Relaxed structures: Fm-3m NaF(100) on Fm-3m BaO(100)

8 cells of NaF(100) on 5 of BaO(100), with [010] along [01-3]; the film is strained by −4.1% and −4.1% in the plane and +1.5% along its normal. The learned potential PET-MAD placed the film on the substrate, for up to three pairs of terminations. DFT then relaxed up to 6 Å on each side of the interface, with the rest of the substrate held and the rest of the film rigid, and the same atoms of each slab alone.

The interface (35 Ba, 64 F, 64 Na and 35 O atoms), relaxed in r2SCAN+rVV10:
198
Lattice="3.9007 7.8013 0 -7.8013 3.9007 0 0 0 50.4" pbc="T T F"
Ba -3.901 3.9 7.311
Ba 0 3.9 7.311
Ba -3.901 7.8 7.311
Ba -0.001 7.8 7.311
Ba 3.9 7.8 7.311
O -1.955 1.942 7.449
O -5.856 5.843 7.449
O -1.955 5.843 7.449
O 1.946 5.843 7.449
O -1.955 9.743 7.449
O -0.007 0.004 9.982
Ba -1.947 1.954 10.04
O -3.908 3.905 9.982
O -0.007 3.905 9.982
Ba -5.848 5.855 10.04
Ba -1.947 5.855 10.04
Ba 1.953 5.855 10.04
O -3.908 7.806 9.982
O -0.007 7.806 9.982
Ba -1.947 9.755 10.04
Ba 0 0 12.82
O -1.95 1.95 12.82
Ba -3.901 3.901 12.82
Ba 0 3.901 12.82
O -5.851 5.851 12.82
O -1.95 5.851 12.82
O 1.95 5.851 12.82
Ba -3.901 7.801 12.82
Ba 0 7.801 12.82
O -1.95 9.752 12.82
O 0 0 15.579
Ba -1.95 1.95 15.579
O -3.901 3.901 15.579
O 0 3.901 15.579
Ba -5.851 5.851 15.579
Ba -1.95 5.851 15.579
Ba 1.95 5.851 15.579
O -3.901 7.801 15.579
O 0 7.801 15.579
Ba -1.95 9.752 15.579
Ba 0 0 18.337
O -1.95 1.95 18.337
Ba -3.901 3.901 18.337
Ba 0 3.901 18.337
O -5.851 5.851 18.337
O -1.95 5.851 18.337
O 1.95 5.851 18.337
Ba -3.901 7.801 18.337
Ba 0 7.801 18.337
O -1.95 9.752 18.337
Ba -1.958 1.945 21.104
O 0.017 3.898 21.145
Ba -5.84 5.849 21.108
Ba -1.946 5.842 21.108
Ba 1.955 5.851 21.122
Ba -1.951 9.76 21.107
O -0.012 0.006 21.16
O -3.897 3.903 21.222
O -3.895 7.814 21.153
O -0.005 7.786 21.156
O -1.967 1.903 23.713
O -1.889 5.819 23.732
O -5.801 5.914 23.729
O -1.997 9.79 23.713
Ba -0.011 0.024 23.841
Ba 0.013 3.868 23.816
O 1.948 5.858 23.806
Ba -3.869 7.811 23.829
Ba -0.025 7.79 23.831
Ba -3.897 3.898 23.868
Na 1.889 5.844 26.215
F 0.799 3.931 26.623
F -0.031 6.912 26.64
F 2.94 7.76 26.65
F -4.004 8.669 26.634
Na -1.14 5.01 26.727
Na -5.101 6.733 26.733
Na 1.032 8.843 26.814
Na -2.93 10.578 26.81
Na -0.098 1.952 26.855
F -2.018 3.03 26.916
F -5.981 4.764 26.916
F -3.117 5.871 26.896
Na -2.02 7.787 26.86
F -0.952 9.71 26.94
Na -3.999 3.897 27.114
F -0.088 1.946 29.14
Na 0.871 3.93 29.069
F -1.069 4.918 29.118
F 1.873 5.843 29.109
F -5.008 6.806 29.119
Na -0.044 6.836 29.08
F -2.031 7.79 29.142
Na 2.867 7.758 29.093
Na -4.018 8.74 29.084
F 0.944 8.778 29.143
F -2.998 10.668 29.142
Na -2.015 2.952 29.207
Na -5.961 4.845 29.208
Na -3.037 5.864 29.197
Na -1.029 9.72 29.222
F -3.989 3.894 29.295
Na -0.082 1.943 31.482
F -2.025 2.926 31.502
Na -3.984 3.892 31.539
F 0.884 3.896 31.461
F -5.942 4.861 31.502
Na -1.054 4.883 31.473
F -3.014 5.849 31.497
Na 1.869 5.842 31.456
Na -4.974 6.819 31.475
F -0.077 6.827 31.464
Na -2.031 7.791 31.483
F 2.855 7.789 31.468
F -3.985 8.757 31.466
Na 0.91 8.765 31.482
F -1.05 9.734 31.507
Na -3.01 10.702 31.483
F -0.081 1.941 33.81
Na -2.032 2.916 33.81
F -3.982 3.891 33.81
Na 0.894 3.891 33.81
Na -5.932 4.866 33.81
F -1.056 4.866 33.81
Na -3.007 5.842 33.81
F 1.869 5.842 33.81
F -4.957 6.817 33.81
Na -0.081 6.817 33.81
F -2.032 7.792 33.81
Na 2.844 7.792 33.81
Na -3.982 8.767 33.81
F 0.894 8.767 33.81
Na -1.056 9.742 33.81
F -3.007 10.717 33.81
Na -0.081 1.941 36.118
F -2.032 2.916 36.118
Na -3.982 3.891 36.118
F 0.894 3.891 36.118
F -5.932 4.866 36.118
Na -1.056 4.866 36.118
F -3.007 5.842 36.118
Na 1.869 5.842 36.118
Na -4.957 6.817 36.118
F -0.081 6.817 36.118
Na -2.032 7.792 36.118
F 2.844 7.792 36.118
F -3.982 8.767 36.118
Na 0.894 8.767 36.118
F -1.056 9.742 36.118
Na -3.007 10.717 36.118
F -0.081 1.941 38.426
Na -2.032 2.916 38.426
F -3.982 3.891 38.426
Na 0.894 3.891 38.426
Na -5.932 4.866 38.426
F -1.056 4.866 38.426
Na -3.007 5.842 38.426
F 1.869 5.842 38.426
F -4.957 6.817 38.426
Na -0.081 6.817 38.426
F -2.032 7.792 38.426
Na 2.844 7.792 38.426
Na -3.982 8.767 38.426
F 0.894 8.767 38.426
Na -1.056 9.742 38.426
F -3.007 10.717 38.426
F -2.024 2.921 40.742
F 0.902 3.896 40.742
F -5.925 4.871 40.742
F -2.999 5.846 40.742
F -0.074 6.821 40.742
F 2.852 7.797 40.742
F -3.974 8.772 40.742
F -1.049 9.747 40.742
Na -0.075 1.945 40.751
Na -3.976 3.895 40.751
Na -1.05 4.87 40.751
Na 1.875 5.845 40.751
Na -4.951 6.821 40.751
Na -2.026 7.796 40.751
Na 0.9 8.771 40.751
Na -3.001 10.721 40.751
F -0.079 1.94 43.1
Na -2.03 2.914 43.053
F -3.98 3.891 43.1
Na 0.895 3.89 43.053
Na -5.931 4.865 43.053
F -1.055 4.866 43.1
Na -3.006 5.84 43.053
F 1.871 5.841 43.1
F -4.955 6.816 43.1
Na -0.08 6.815 43.053
F -2.03 7.791 43.1
Na 2.845 7.79 43.053
Na -3.981 8.765 43.053
F 0.896 8.767 43.1
Na -1.055 9.741 43.053
F -3.005 10.717 43.1

The strained slab of Fm-3m NaF(100) alone (64 F and 64 Na atoms), relaxed in r2SCAN+rVV10:
128
Lattice="3.9007 7.8013 0 -7.8013 3.9007 0 0 0 30.24" pbc="T T F"
Na -0.077 1.937 7.012
F -2.027 2.912 6.996
Na -3.978 3.887 7.012
F 0.898 3.888 6.993
F -5.928 4.863 6.995
Na -1.052 4.863 7.01
F -3.003 5.837 6.994
Na 1.873 5.839 7.012
Na -4.953 6.813 7.009
F -0.077 6.813 6.996
Na -2.028 7.788 7.012
F 2.849 7.789 6.994
F -3.978 8.763 6.996
Na 0.898 8.763 7.01
F -1.053 9.738 6.995
Na -3.003 10.714 7.011
F -0.078 1.937 9.331
Na -2.029 2.913 9.327
F -3.979 3.888 9.331
Na 0.897 3.888 9.322
Na -5.929 4.863 9.327
F -1.054 4.863 9.33
Na -3.004 5.838 9.323
F 1.872 5.838 9.331
F -4.954 6.813 9.33
Na -0.078 6.813 9.33
F -2.028 7.789 9.331
Na 2.846 7.788 9.325
Na -3.979 8.764 9.329
F 0.897 8.764 9.331
Na -1.054 9.739 9.325
F -3.004 10.714 9.33
Na -0.079 1.938 11.654
F -2.029 2.913 11.654
Na -3.979 3.889 11.654
F 0.896 3.888 11.653
F -5.929 4.864 11.654
Na -1.054 4.863 11.653
F -3.004 5.839 11.653
Na 1.871 5.838 11.655
Na -4.955 6.814 11.653
F -0.078 6.814 11.655
Na -2.029 7.789 11.655
F 2.847 7.788 11.654
F -3.979 8.764 11.654
Na 0.897 8.764 11.654
F -1.054 9.74 11.653
Na -3.004 10.715 11.654
F -0.079 1.938 13.977
Na -2.029 2.913 13.977
F -3.979 3.889 13.977
Na 0.896 3.889 13.977
Na -5.93 4.864 13.977
F -1.054 4.864 13.977
Na -3.004 5.839 13.977
F 1.872 5.839 13.977
F -4.955 6.814 13.977
Na -0.079 6.814 13.977
F -2.029 7.789 13.977
Na 2.847 7.789 13.977
Na -3.979 8.764 13.977
F 0.896 8.764 13.977
Na -1.054 9.74 13.977
F -3.004 10.715 13.977
Na -0.079 1.938 16.285
F -2.029 2.913 16.285
Na -3.979 3.889 16.285
F 0.896 3.889 16.285
F -5.93 4.864 16.285
Na -1.054 4.864 16.285
F -3.004 5.839 16.285
Na 1.872 5.839 16.285
Na -4.955 6.814 16.285
F -0.079 6.814 16.285
Na -2.029 7.789 16.285
F 2.847 7.789 16.285
F -3.979 8.764 16.285
Na 0.896 8.764 16.285
F -1.054 9.74 16.285
Na -3.004 10.715 16.285
F -0.079 1.938 18.592
Na -2.029 2.913 18.592
F -3.979 3.889 18.592
Na 0.896 3.889 18.592
Na -5.93 4.864 18.592
F -1.054 4.864 18.592
Na -3.004 5.839 18.592
F 1.872 5.839 18.592
F -4.955 6.814 18.592
Na -0.079 6.814 18.592
F -2.029 7.789 18.592
Na 2.847 7.789 18.592
Na -3.979 8.764 18.592
F 0.896 8.764 18.592
Na -1.054 9.74 18.592
F -3.004 10.715 18.592
Na -0.073 1.942 20.918
F -2.021 2.918 20.909
Na -3.973 3.892 20.918
F 0.904 3.893 20.909
F -5.922 4.869 20.909
Na -1.048 4.867 20.918
F -2.996 5.844 20.909
Na 1.878 5.843 20.918
Na -4.948 6.818 20.918
F -0.071 6.819 20.909
Na -2.023 7.793 20.918
F 2.855 7.794 20.909
F -3.972 8.769 20.909
Na 0.903 8.768 20.918
F -1.046 9.744 20.909
Na -2.998 10.719 20.918
Na -2.028 2.912 23.219
Na 0.898 3.887 23.219
Na -5.929 4.862 23.219
Na -3.003 5.837 23.219
Na -0.077 6.813 23.219
Na 2.848 7.788 23.219
Na -3.978 8.763 23.219
Na -1.053 9.738 23.219
F -0.077 1.938 23.266
F -3.977 3.888 23.266
F -1.052 4.863 23.266
F 1.874 5.839 23.266
F -4.952 6.814 23.266
F -2.027 7.789 23.266
F 0.899 8.764 23.266
F -3.002 10.714 23.266
